Relaxed structures: P63/mmc GaSe(0001) on P63/mmc MoSe2(0001)

3 cells of GaSe(0001) on 4 of MoSe2(0001), with [01-10] along [11-20]; the film is strained by +1.7% and +1.7% in the plane and −0.7% along its normal. The learned potential PET-MAD placed the film on the substrate, for up to three pairs of terminations. DFT then relaxed up to 6 Å on each side of the interface, with the rest of the substrate held and the rest of the film rigid, and the same atoms of each slab alone.

The interface (18 Ga, 16 Mo and 50 Se atoms), relaxed in r2SCAN+rVV10:
84
Lattice="6.6199 0 0 -3.31 5.733 0 0 0 60.48" pbc="T T F"
Se 1.66 0.955 6.679
Se 4.97 0.955 6.679
Se 0.005 3.822 6.679
Se 3.315 3.822 6.679
Mo 0.003 1.91 8.333
Mo 3.313 1.91 8.333
Mo -1.652 4.777 8.333
Mo 1.658 4.777 8.333
Se 1.657 0.954 9.982
Se 4.967 0.954 9.982
Se 0.002 3.821 9.982
Se 3.312 3.821 9.982
Se 0 1.911 13.267
Se 3.31 1.911 13.267
Se -1.655 4.777 13.267
Se 1.655 4.777 13.267
Mo 1.655 0.956 14.927
Mo 4.965 0.956 14.927
Mo 0 3.822 14.927
Mo 3.31 3.822 14.927
Se 0 1.911 16.586
Se 3.31 1.911 16.586
Se -1.655 4.777 16.586
Se 1.655 4.777 16.586
Se 1.655 0.956 19.83
Se 4.965 0.956 19.83
Se 0 3.822 19.83
Se 3.31 3.822 19.83
Mo 0 1.911 21.489
Mo 3.31 1.911 21.489
Mo -1.655 4.777 21.489
Mo 1.655 4.777 21.489
Se 1.655 0.956 23.149
Se 4.965 0.956 23.149
Se 0 3.822 23.149
Se 3.31 3.822 23.149
Se -0.006 1.908 26.39
Se 3.305 1.917 26.39
Se -1.654 4.778 26.391
Se 1.65 4.778 26.392
Mo 1.652 0.957 28.046
Mo 4.955 0.956 28.047
Mo -0.001 3.818 28.048
Mo 3.308 3.83 28.048
Se -0.008 1.901 29.699
Se 3.302 1.923 29.7
Se -1.649 4.779 29.703
Se 1.649 4.778 29.71
Se 3.662 0.891 33.206
Se 0.353 2.815 33.209
Se 3.659 4.718 33.2
Ga 5.869 0.896 34.329
Ga 2.56 2.809 34.331
Ga -0.755 4.72 34.335
Ga 5.869 0.897 36.764
Ga 2.559 2.808 36.765
Ga -0.754 4.72 36.767
Se 3.661 0.897 37.892
Se 0.351 2.808 37.892
Se 3.661 4.719 37.892
Se 5.872 0.898 41.144
Se 2.562 2.809 41.144
Se -0.748 4.72 41.144
Ga 3.665 0.898 42.277
Ga 0.355 2.809 42.277
Ga 3.665 4.72 42.277
Ga 3.662 0.9 44.714
Ga 0.352 2.811 44.714
Ga 3.662 4.722 44.714
Se 5.869 0.9 45.846
Se 2.559 2.811 45.846
Se -0.751 4.722 45.846
Se 3.662 0.9 49.098
Se 0.352 2.811 49.098
Se 3.662 4.722 49.098
Ga 5.87 0.9 50.229
Ga 2.56 2.811 50.229
Ga -0.75 4.722 50.229
Ga 5.868 0.897 52.673
Ga 2.558 2.808 52.673
Ga -0.752 4.719 52.673
Se 3.662 0.898 53.808
Se 0.352 2.809 53.808
Se 3.662 4.72 53.808

The strained slab of P63/mmc GaSe(0001) alone (18 Ga and 18 Se atoms), relaxed in r2SCAN+rVV10:
36
Lattice="6.6199 0 0 -3.31 5.733 0 0 0 34.56" pbc="T T F"
Se 3.662 0.894 6.967
Se 0.352 2.805 6.967
Se 3.662 4.716 6.967
Ga 5.867 0.894 8.103
Ga 2.557 2.805 8.103
Ga -0.753 4.716 8.103
Ga 5.869 0.897 10.545
Ga 2.559 2.808 10.545
Ga -0.751 4.719 10.545
Se 3.662 0.898 11.678
Se 0.351 2.809 11.678
Se 3.662 4.72 11.678
Se 5.872 0.899 14.929
Se 2.562 2.81 14.929
Se -0.748 4.721 14.929
Ga 3.666 0.898 16.062
Ga 0.356 2.809 16.062
Ga 3.666 4.72 16.062
Ga 3.662 0.9 18.499
Ga 0.352 2.811 18.499
Ga 3.662 4.722 18.499
Se 5.869 0.901 19.631
Se 2.559 2.812 19.631
Se -0.751 4.723 19.631
Se 3.662 0.901 22.883
Se 0.352 2.812 22.883
Se 3.662 4.723 22.883
Ga 5.87 0.901 24.014
Ga 2.56 2.812 24.014
Ga -0.75 4.723 24.014
Ga 5.868 0.897 26.458
Ga 2.558 2.808 26.458
Ga -0.752 4.72 26.458
Se 3.662 0.898 27.593
Se 0.352 2.809 27.593
Se 3.662 4.72 27.593
